Relaxed structures from a DFT study of these cases:
- trimethoxy(phenyl)silane adsorbed on amorphous HfO2 with 6.7 OH per nm²
- the reaction SiPh(OMe)3 → SiPh(OMe)2* + OMe* (SiPh(OMe)3 = trimethoxy(phenyl)silane) on amorphous HfO2 with 6.7 OH per nm²
- the reaction O-H* + SiPh(OMe)3 → O-SiPh(OMe)2* + MeOH (SiPh(OMe)3 = trimethoxy(phenyl)silane) on amorphous HfO2 with 6.7 OH per nm²

They can include metastable forms and reference structures, such as a clean host or a free molecule. Learned potentials proposed many of the starting structures, and made any amorphous part.

A slab (C9H28Hf28O66Si), relaxed in r2SCAN+rVV10 with the first 49 atoms held:
132
Lattice="11.0452 0 0 -0.3012 10.8186 0 0 0 35" pbc="T T F"
H 3.936 6.808 6
O 4.146 7.474 6.655
H 0.503 1.544 7.021
H 2.618 3.776 7.006
O 1.034 0.885 7.479
O 1.971 3.436 7.627
H 6.892 8.544 7.691
O 1.544 9.102 7.87
O 9.528 8.735 8.066
Hf 3.057 7.979 8.209
H 4.377 10.627 8.22
O 2.018 6.307 8.3
O 4.565 9.685 8.312
O 6.901 8.256 8.61
Hf -0.088 9.996 8.558
O 10.165 4.413 8.75
Hf 2.333 1.742 8.914
O 4.261 1.958 8.916
Hf 1.026 4.792 8.981
H 6.879 6.044 8.958
O 9.872 0.572 9.287
O 6.962 5.309 9.578
O 7.57 2.533 9.751
Hf 8.725 8.243 9.782
O 1.72 0.124 9.932
Hf 5.617 9.168 10.042
O 1.548 3.061 10.13
Hf 8.717 4.309 10.109
O 3.958 7.954 10.117
Hf 5.618 2.347 10.356
O 9.403 6.454 10.39
O 10.53 9.066 10.431
O 5.564 0.263 10.567
Hf 8.797 1.012 10.78
O 7.66 9.826 10.836
O 0.983 5.385 10.872
O 5.046 4.194 10.951
O 6.887 7.56 10.973
O 9.74 2.813 11.216
Hf 6.206 5.764 11.69
O 1.466 8.172 11.661
Hf 0.732 10.249 11.7
Hf -0.152 6.857 11.828
Hf 0.517 3.438 11.92
O 7.726 4.499 11.956
O 4.279 2.08 12.061
O 6.846 1.814 12.203
Hf 3.387 7.977 12.179
O 5.192 9.052 12.168
O 9.981 0.169 12.229
O 0.999 1.491 12.347
O 4.178 6.123 12.343
O 10.281 5.048 12.579
O 2.777 10.174 12.561
Hf 5.232 0.304 12.663
Hf 4.033 3.965 12.794
O 9.395 8.107 12.829
Hf 7.368 8.725 12.787
O 2.072 3.985 13.156
O 6.773 6.874 13.459
Hf 7.472 3.124 13.587
O 5.791 4.314 13.605
O 6.711 10.452 13.576
O 0.439 9.896 13.72
O 0.406 6.854 13.911
Hf 10.749 1.058 13.96
O 8.838 1.738 14.249
O -0.083 3.16 14.17
O 3.001 8.116 14.262
O 4.436 0.072 14.53
Hf 10.256 5.136 14.56
Hf 2.234 10.083 14.722
O 8.292 4.721 14.786
Hf 10.141 8.594 14.754
H 5.748 4.978 14.856
O 6.467 1.887 14.973
O 3.851 2.866 14.977
O 7.898 8.676 14.969
O 1.502 1.25 15.069
Hf 1.843 3.316 15.104
O 3.226 5.282 15.078
Hf 7.508 6.621 15.322
O 9.616 10.492 15.319
Hf 7.921 0.252 15.357
Hf 1.894 6.821 15.376
O 9.525 6.804 15.627
O 0.759 5.014 15.819
O 5.845 5.434 15.793
O 0.975 8.63 15.873
Hf 4.829 1.426 15.966
O 3.22 0.115 16.679
H 9.324 3.105 16.791
Hf 4.186 4.826 16.808
O 5.92 10.731 16.814
O 8.435 1.263 17.028
H 2.455 0.526 17.099
H 10.446 1.756 17.106
O 2.454 3.551 17.183
C 9.442 2.158 17.343
O 2.843 6.47 17.262
O 5.062 2.953 17.441
O 7.09 7.084 17.377
H 1.737 4.078 17.561
H 7.38 7.906 17.83
H 9.682 10.11 17.847
H 6.338 6.587 17.87
H 5.815 2.934 18.042
H 3.002 7.095 17.977
H 3.374 9.728 18.243
Si 6.35 10.389 18.336
H 9.43 2.403 18.415
O 5.199 5.691 18.383
O 7.76 9.522 18.364
C 9.073 9.949 18.738
C 3.821 9.147 19.043
H 4.806 6.144 19.135
O 6.699 0.943 19.234
C 5.207 9.201 19.24
H 9.327 0.064 19.3
H 9.515 9.164 19.355
H 1.936 8.33 19.67
C 3.008 8.348 19.845
C 5.743 8.418 20.273
H 6.814 8.425 20.45
C 6.532 0.999 20.642
H 5.561 0.6 20.947
H 6.598 2.045 20.943
C 3.563 7.577 20.863
C 4.937 7.615 21.075
H 7.316 0.437 21.161
H 2.931 6.952 21.483
H 5.382 7.015 21.86

A slab (H14Hf28O63), relaxed in r2SCAN+rVV10 with the first 49 atoms held:
105
Lattice="11.0452 0 0 -0.3012 10.8186 0 0 0 35" pbc="T T F"
H 3.936 6.808 6
O 4.146 7.474 6.655
H 0.503 1.544 7.021
H 2.618 3.776 7.006
O 1.034 0.885 7.479
O 1.971 3.436 7.627
H 6.892 8.544 7.691
O 1.544 9.102 7.87
O 9.528 8.735 8.066
Hf 3.057 7.979 8.209
H 4.377 10.627 8.22
O 2.018 6.307 8.3
O 4.565 9.685 8.312
O 6.901 8.256 8.61
Hf -0.088 9.996 8.558
O 10.165 4.413 8.75
Hf 2.333 1.742 8.914
O 4.261 1.958 8.916
Hf 1.026 4.792 8.981
H 6.879 6.044 8.958
O 9.872 0.572 9.287
O 6.962 5.309 9.578
O 7.57 2.533 9.751
Hf 8.725 8.243 9.782
O 1.72 0.124 9.932
Hf 5.617 9.168 10.042
O 1.548 3.061 10.13
Hf 8.717 4.309 10.109
O 3.958 7.954 10.117
Hf 5.618 2.347 10.356
O 9.403 6.454 10.39
O 10.53 9.066 10.431
O 5.564 0.263 10.567
Hf 8.797 1.012 10.78
O 7.66 9.826 10.836
O 0.983 5.385 10.872
O 5.046 4.194 10.951
O 6.887 7.56 10.973
O 9.74 2.813 11.216
Hf 6.206 5.764 11.69
O 1.466 8.172 11.661
Hf 0.732 10.249 11.7
Hf -0.152 6.857 11.828
Hf 0.517 3.438 11.92
O 7.726 4.499 11.956
O 4.279 2.08 12.061
O 6.846 1.814 12.203
Hf 3.387 7.977 12.179
O 5.192 9.052 12.168
O 9.917 0.171 12.285
O 0.956 1.468 12.341
O 4.172 6.118 12.327
O 10.296 5.037 12.586
O 2.785 10.18 12.55
Hf 5.163 0.312 12.658
Hf 7.388 8.717 12.745
Hf 4.029 4.004 12.77
O 9.401 8.096 12.82
O 2.093 3.855 13.167
O 6.771 6.869 13.444
O 6.683 10.447 13.512
Hf 7.477 3.104 13.602
O 5.785 4.29 13.587
O 0.433 9.898 13.731
O 0.403 6.851 13.912
Hf 10.754 1.057 14.003
O -0.069 3.153 14.216
O 3.02 8.113 14.244
O 8.854 1.756 14.353
O 4.411 0.143 14.539
Hf 10.262 5.136 14.571
O 8.29 4.731 14.776
H 5.796 4.91 14.839
Hf 10.157 8.602 14.776
Hf 2.243 10.096 14.76
O 6.468 1.894 14.938
O 7.882 8.707 14.897
O 3.232 5.21 14.988
O 1.547 1.216 15.078
Hf 7.851 0.141 15.209
Hf 1.889 3.292 15.171
O 3.904 2.871 15.342
Hf 7.466 6.633 15.291
Hf 1.936 6.801 15.363
O 9.599 10.492 15.402
O 9.479 6.819 15.627
O 0.775 5.037 15.815
O 5.888 5.362 15.777
O 0.981 8.601 15.863
Hf 5.014 1.238 16.14
O 6.56 0.023 16.706
Hf 4.209 4.657 16.731
O 3.081 10.671 16.708
O 6.627 7.472 17.14
O 2.989 6.445 17.151
H 6.427 8.418 17.23
O 2.375 3.624 17.263
H 2.468 10.737 17.445
O 5.118 2.844 17.58
H 1.702 4.217 17.616
H 5.976 6.881 17.662
H 3.179 6.913 17.966
H 5.732 2.857 18.316
O 5.113 5.69 18.333
H 5.721 5.254 18.934

A slab (C8H24Hf28O65Si), relaxed in r2SCAN+rVV10 with the first 49 atoms held:
126
Lattice="11.0452 0 0 -0.3012 10.8186 0 0 0 35" pbc="T T F"
H 3.936 6.808 6
O 4.146 7.474 6.655
H 0.503 1.544 7.021
H 2.618 3.776 7.006
O 1.034 0.885 7.479
O 1.971 3.436 7.627
H 6.892 8.544 7.691
O 1.544 9.102 7.87
O 9.528 8.735 8.066
Hf 3.057 7.979 8.209
H 4.377 10.627 8.22
O 2.018 6.307 8.3
O 4.565 9.685 8.312
O 6.901 8.256 8.61
Hf -0.088 9.996 8.558
O 10.165 4.413 8.75
Hf 2.333 1.742 8.914
O 4.261 1.958 8.916
Hf 1.026 4.792 8.981
H 6.879 6.044 8.958
O 9.872 0.572 9.287
O 6.962 5.309 9.578
O 7.57 2.533 9.751
Hf 8.725 8.243 9.782
O 1.72 0.124 9.932
Hf 5.617 9.168 10.042
O 1.548 3.061 10.13
Hf 8.717 4.309 10.109
O 3.958 7.954 10.117
Hf 5.618 2.347 10.356
O 9.403 6.454 10.39
O 10.53 9.066 10.431
O 5.564 0.263 10.567
Hf 8.797 1.012 10.78
O 7.66 9.826 10.836
O 0.983 5.385 10.872
O 5.046 4.194 10.951
O 6.887 7.56 10.973
O 9.74 2.813 11.216
Hf 6.206 5.764 11.69
O 1.466 8.172 11.661
Hf 0.732 10.249 11.7
Hf -0.152 6.857 11.828
Hf 0.517 3.438 11.92
O 7.726 4.499 11.956
O 4.279 2.08 12.061
O 6.846 1.814 12.203
Hf 3.387 7.977 12.179
O 5.192 9.052 12.168
O 9.99 0.174 12.237
O 4.174 6.123 12.34
O 1.012 1.494 12.351
Hf 5.179 0.3 12.644
O 10.28 5.044 12.586
O 2.792 10.19 12.566
Hf 4.028 3.967 12.798
O 9.399 8.106 12.807
Hf 7.371 8.692 12.769
O 2.064 3.998 13.151
O 6.752 6.883 13.471
O 6.714 10.464 13.511
Hf 7.474 3.148 13.583
O 5.793 4.302 13.586
O 0.451 9.906 13.726
O 0.393 6.866 13.914
Hf 10.786 1.067 13.97
O 8.854 1.735 14.245
O -0.071 3.159 14.197
O 2.993 8.109 14.253
O 4.491 0.015 14.556
Hf 10.232 5.148 14.569
Hf 10.143 8.599 14.744
O 8.292 4.691 14.835
Hf 2.246 10.069 14.758
O 3.848 2.8 14.911
H 5.716 4.949 14.896
O 7.91 8.746 14.908
O 6.502 1.878 14.983
O 1.525 1.239 15.098
Hf 1.862 3.339 15.113
O 3.208 5.249 15.101
Hf 7.906 0.201 15.183
O 9.616 10.52 15.345
Hf 7.461 6.651 15.394
Hf 1.902 6.804 15.378
O 9.496 6.83 15.611
O 0.735 5.024 15.829
O 5.824 5.385 15.813
Hf 4.83 1.429 15.948
O 0.971 8.64 15.87
O 3.339 0.008 16.7
O 6.488 0.091 16.891
Hf 4.194 4.853 16.912
H 10.621 1.499 17.122
O 8.576 1.292 17.232
O 2.434 3.558 17.197
O 6.927 7.264 17.219
H 2.651 0.263 17.322
H 9.688 3.015 17.314
O 2.8 6.512 17.264
O 5.006 2.923 17.447
H 1.72 4.107 17.547
C 9.77 1.97 17.62
H 7.314 8.049 17.614
H 9.746 10.045 17.796
H 3.033 7.09 17.994
Si 7.443 0.497 18.139
H 5.723 2.916 18.094
H 5.763 6.306 18.274
O 5.054 5.661 18.474
C 9.22 9.473 18.554
H 9.906 1.917 18.702
H 10.796 8.03 18.695
C 7.938 9.869 18.975
C 9.82 8.327 19.063
O 6.798 1.581 19.171
C 7.284 9.075 19.929
H 5.07 0.734 19.974
C 9.154 7.561 20.011
H 6.278 9.322 20.25
C 5.94 1.322 20.28
H 9.613 6.659 20.399
C 7.887 7.935 20.444
H 5.597 2.282 20.663
H 6.482 0.793 21.067
H 7.355 7.323 21.161

A slab (C8H24Hf28O65Si), relaxed in r2SCAN+rVV10 with the first 49 atoms held:
126
Lattice="11.0452 0 0 -0.3012 10.8186 0 0 0 35" pbc="T T F"
H 3.936 6.808 6
O 4.146 7.474 6.655
H 0.503 1.544 7.021
H 2.618 3.776 7.006
O 1.034 0.885 7.479
O 1.971 3.436 7.627
H 6.892 8.544 7.691
O 1.544 9.102 7.87
O 9.528 8.735 8.066
Hf 3.057 7.979 8.209
H 4.377 10.627 8.22
O 2.018 6.307 8.3
O 4.565 9.685 8.312
O 6.901 8.256 8.61
Hf -0.088 9.996 8.558
O 10.165 4.413 8.75
Hf 2.333 1.742 8.914
O 4.261 1.958 8.916
Hf 1.026 4.792 8.981
H 6.879 6.044 8.958
O 9.872 0.572 9.287
O 6.962 5.309 9.578
O 7.57 2.533 9.751
Hf 8.725 8.243 9.782
O 1.72 0.124 9.932
Hf 5.617 9.168 10.042
O 1.548 3.061 10.13
Hf 8.717 4.309 10.109
O 3.958 7.954 10.117
Hf 5.618 2.347 10.356
O 9.403 6.454 10.39
O 10.53 9.066 10.431
O 5.564 0.263 10.567
Hf 8.797 1.012 10.78
O 7.66 9.826 10.836
O 0.983 5.385 10.872
O 5.046 4.194 10.951
O 6.887 7.56 10.973
O 9.74 2.813 11.216
Hf 6.206 5.764 11.69
O 1.466 8.172 11.661
Hf 0.732 10.249 11.7
Hf -0.152 6.857 11.828
Hf 0.517 3.438 11.92
O 7.726 4.499 11.956
O 4.279 2.08 12.061
O 6.846 1.814 12.203
Hf 3.387 7.977 12.179
O 5.192 9.052 12.168
O 9.989 0.173 12.236
O 1.011 1.494 12.349
O 4.173 6.122 12.34
Hf 5.182 0.301 12.644
O 10.28 5.043 12.585
O 2.792 10.188 12.565
Hf 4.028 3.969 12.797
O 9.397 8.105 12.807
Hf 7.37 8.69 12.77
O 2.065 3.992 13.152
O 6.751 6.882 13.473
O 6.716 10.464 13.511
Hf 7.472 3.149 13.585
O 5.791 4.301 13.586
O 0.45 9.905 13.725
O 0.391 6.866 13.913
Hf 10.787 1.067 13.968
O 8.855 1.737 14.243
O -0.071 3.159 14.201
O 2.992 8.107 14.252
O 4.491 0.013 14.553
Hf 10.23 5.149 14.568
Hf 10.142 8.597 14.743
O 8.289 4.693 14.836
Hf 2.246 10.068 14.756
O 3.851 2.803 14.932
H 5.711 4.954 14.897
O 7.908 8.745 14.912
O 6.501 1.876 14.981
O 1.528 1.238 15.094
Hf 1.861 3.34 15.117
O 3.204 5.243 15.1
Hf 7.908 0.205 15.181
O 9.617 10.519 15.341
Hf 7.459 6.651 15.4
Hf 1.903 6.803 15.38
O 9.495 6.83 15.612
O 0.73 5.029 15.83
O 5.819 5.387 15.815
O 0.967 8.637 15.87
Hf 4.831 1.42 15.953
O 3.045 10.805 16.69
O 6.502 0.108 16.901
Hf 4.191 4.836 16.913
H 10.658 1.398 17.083
O 8.605 1.29 17.229
O 2.409 3.574 17.205
O 6.941 7.253 17.237
H 9.807 2.952 17.338
O 2.81 6.51 17.261
H 2.683 0.207 17.351
O 4.978 2.9 17.453
H 1.699 4.146 17.525
C 9.84 1.895 17.611
H 7.335 8.029 17.642
H 9.74 9.955 17.731
H 3.047 7.085 17.991
Si 7.462 0.503 18.141
H 5.55 2.804 18.225
H 5.757 6.286 18.286
O 5.051 5.636 18.479
C 9.231 9.443 18.542
H 10.001 1.8 18.688
H 10.763 7.955 18.698
C 7.987 9.909 19.001
C 9.816 8.307 19.089
O 6.684 1.482 19.191
C 7.356 9.205 20.037
C 9.17 7.625 20.113
H 7.777 2.911 20.219
C 7.243 1.978 20.409
H 6.386 9.532 20.4
H 9.619 6.734 20.536
C 7.942 8.074 20.587
H 7.925 1.249 20.856
H 6.425 2.173 21.1
H 7.432 7.529 21.373

A slab (C9H28Hf28O66Si), relaxed in r2SCAN+rVV10 with the first 49 atoms held:
132
Lattice="11.0452 0 0 -0.3012 10.8186 0 0 0 35" pbc="T T F"
H 3.936 6.808 6
O 4.146 7.474 6.655
H 0.503 1.544 7.021
H 2.618 3.776 7.006
O 1.034 0.885 7.479
O 1.971 3.436 7.627
H 6.892 8.544 7.691
O 1.544 9.102 7.87
O 9.528 8.735 8.066
Hf 3.057 7.979 8.209
H 4.377 10.627 8.22
O 2.018 6.307 8.3
O 4.565 9.685 8.312
O 6.901 8.256 8.61
Hf -0.088 9.996 8.558
O 10.165 4.413 8.75
Hf 2.333 1.742 8.914
O 4.261 1.958 8.916
Hf 1.026 4.792 8.981
H 6.879 6.044 8.958
O 9.872 0.572 9.287
O 6.962 5.309 9.578
O 7.57 2.533 9.751
Hf 8.725 8.243 9.782
O 1.72 0.124 9.932
Hf 5.617 9.168 10.042
O 1.548 3.061 10.13
Hf 8.717 4.309 10.109
O 3.958 7.954 10.117
Hf 5.618 2.347 10.356
O 9.403 6.454 10.39
O 10.53 9.066 10.431
O 5.564 0.263 10.567
Hf 8.797 1.012 10.78
O 7.66 9.826 10.836
O 0.983 5.385 10.872
O 5.046 4.194 10.951
O 6.887 7.56 10.973
O 9.74 2.813 11.216
Hf 6.206 5.764 11.69
O 1.466 8.172 11.661
Hf 0.732 10.249 11.7
Hf -0.152 6.857 11.828
Hf 0.517 3.438 11.92
O 7.726 4.499 11.956
O 4.279 2.08 12.061
O 6.846 1.814 12.203
Hf 3.387 7.977 12.179
O 5.192 9.052 12.168
O 9.965 0.176 12.241
O 0.994 1.491 12.344
O 4.18 6.123 12.347
O 10.28 5.048 12.58
O 2.782 10.181 12.551
Hf 5.2 0.301 12.653
Hf 4.037 3.963 12.807
O 9.398 8.107 12.822
Hf 7.371 8.713 12.773
O 2.075 3.986 13.157
O 6.776 6.872 13.459
O 6.702 10.452 13.545
Hf 7.475 3.128 13.591
O 5.799 4.311 13.611
O 0.441 9.903 13.718
O 0.407 6.857 13.91
Hf 10.749 1.069 13.967
O -0.08 3.167 14.175
O 8.841 1.751 14.311
O 3.001 8.12 14.256
O 4.441 0.067 14.529
Hf 10.26 5.142 14.562
Hf 2.233 10.087 14.73
O 8.297 4.726 14.796
Hf 10.149 8.601 14.751
H 5.755 4.973 14.876
O 7.893 8.696 14.944
O 6.49 1.889 14.986
O 3.856 2.836 14.969
O 1.488 1.253 15.073
Hf 1.862 3.315 15.111
O 3.238 5.275 15.091
Hf 7.886 0.198 15.282
Hf 7.505 6.63 15.331
O 9.604 10.5 15.308
Hf 1.907 6.818 15.38
O 9.521 6.818 15.623
O 0.765 5.02 15.818
O 5.855 5.431 15.807
O 0.976 8.634 15.865
Hf 4.855 1.399 15.987
O 3.215 0.109 16.654
Hf 4.198 4.841 16.842
O 5.964 10.72 16.754
H 2.475 0.455 17.164
H 10.257 1.596 17.24
O 2.463 3.564 17.189
O 8.312 0.909 17.266
O 2.849 6.495 17.262
O 5.07 2.949 17.446
O 7.082 7.149 17.359
H 9.002 2.832 17.529
H 1.746 4.092 17.567
H 9.794 10.148 17.609
C 9.299 1.798 17.738
H 7.359 7.995 17.811
H 6.351 6.655 17.859
H 3.037 7.131 17.963
H 5.799 2.921 18.079
H 3.781 9.824 18.091
H 9.749 8.472 18.187
Si 6.76 10.653 18.232
O 7.957 9.442 18.319
O 5.183 5.714 18.404
C 9.378 9.485 18.366
H 9.43 1.691 18.817
C 4.215 9.307 18.937
H 4.816 6.216 19.139
O 6.931 1.169 19.234
C 5.579 9.457 19.211
H 9.713 9.807 19.357
H 2.32 8.453 19.495
C 3.383 8.506 19.72
H 5.106 1.071 20.248
C 6.072 8.729 20.307
C 6.165 1.282 20.424
H 7.127 8.794 20.556
H 6.267 2.309 20.78
C 3.903 7.796 20.799
C 5.26 7.909 21.085
H 6.521 0.602 21.202
H 3.261 7.172 21.411
H 5.685 7.359 21.917

A slab (H14Hf28O63), relaxed in r2SCAN+rVV10 with the first 49 atoms held:
105
Lattice="11.0452 0 0 -0.3012 10.8186 0 0 0 35" pbc="T T F"
H 3.936 6.808 6
O 4.146 7.474 6.655
H 0.503 1.544 7.021
H 2.618 3.776 7.006
O 1.034 0.885 7.479
O 1.971 3.436 7.627
H 6.892 8.544 7.691
O 1.544 9.102 7.87
O 9.528 8.735 8.066
Hf 3.057 7.979 8.209
H 4.377 10.627 8.22
O 2.018 6.307 8.3
O 4.565 9.685 8.312
O 6.901 8.256 8.61
Hf -0.088 9.996 8.558
O 10.165 4.413 8.75
Hf 2.333 1.742 8.914
O 4.261 1.958 8.916
Hf 1.026 4.792 8.981
H 6.879 6.044 8.958
O 9.872 0.572 9.287
O 6.962 5.309 9.578
O 7.57 2.533 9.751
Hf 8.725 8.243 9.782
O 1.72 0.124 9.932
Hf 5.617 9.168 10.042
O 1.548 3.061 10.13
Hf 8.717 4.309 10.109
O 3.958 7.954 10.117
Hf 5.618 2.347 10.356
O 9.403 6.454 10.39
O 10.53 9.066 10.431
O 5.564 0.263 10.567
Hf 8.797 1.012 10.78
O 7.66 9.826 10.836
O 0.983 5.385 10.872
O 5.046 4.194 10.951
O 6.887 7.56 10.973
O 9.74 2.813 11.216
Hf 6.206 5.764 11.69
O 1.466 8.172 11.661
Hf 0.732 10.249 11.7
Hf -0.152 6.857 11.828
Hf 0.517 3.438 11.92
O 7.726 4.499 11.956
O 4.279 2.08 12.061
O 6.846 1.814 12.203
Hf 3.387 7.977 12.179
O 5.192 9.052 12.168
O 9.919 0.171 12.284
O 0.958 1.468 12.342
O 4.171 6.118 12.328
O 10.294 5.037 12.584
O 2.785 10.181 12.552
Hf 5.165 0.312 12.66
Hf 7.387 8.715 12.747
Hf 4.029 4.001 12.773
O 9.403 8.098 12.82
O 2.092 3.862 13.166
O 6.774 6.869 13.445
O 6.684 10.445 13.513
Hf 7.477 3.106 13.601
O 5.786 4.299 13.587
O 0.434 9.899 13.731
O 0.406 6.849 13.907
Hf 10.753 1.057 14.001
O -0.07 3.151 14.209
O 3.021 8.113 14.247
O 8.853 1.757 14.352
O 4.413 0.142 14.541
Hf 10.262 5.133 14.568
O 8.291 4.729 14.78
H 5.784 4.936 14.825
Hf 10.157 8.605 14.775
Hf 2.245 10.097 14.759
O 6.466 1.897 14.933
O 7.884 8.705 14.9
O 3.231 5.219 14.986
O 1.544 1.216 15.081
Hf 7.85 0.144 15.21
Hf 1.888 3.288 15.164
O 3.9 2.875 15.316
Hf 7.477 6.633 15.295
Hf 1.929 6.801 15.357
O 9.598 10.493 15.402
O 9.491 6.819 15.621
O 0.776 5.031 15.81
O 5.874 5.39 15.766
O 0.984 8.603 15.862
Hf 5.016 1.245 16.142
O 6.56 0.036 16.706
Hf 4.21 4.663 16.716
O 3.079 10.682 16.712
O 2.936 6.423 17.181
O 6.73 7.424 17.19
O 2.381 3.629 17.258
H 6.504 8.361 17.288
H 2.453 10.774 17.435
O 5.106 2.856 17.562
H 1.706 4.231 17.594
H 6.095 6.799 17.721
H 3.191 7.016 17.889
H 5.782 2.992 18.23
O 5.265 5.637 18.275
H 5.013 5.68 19.199
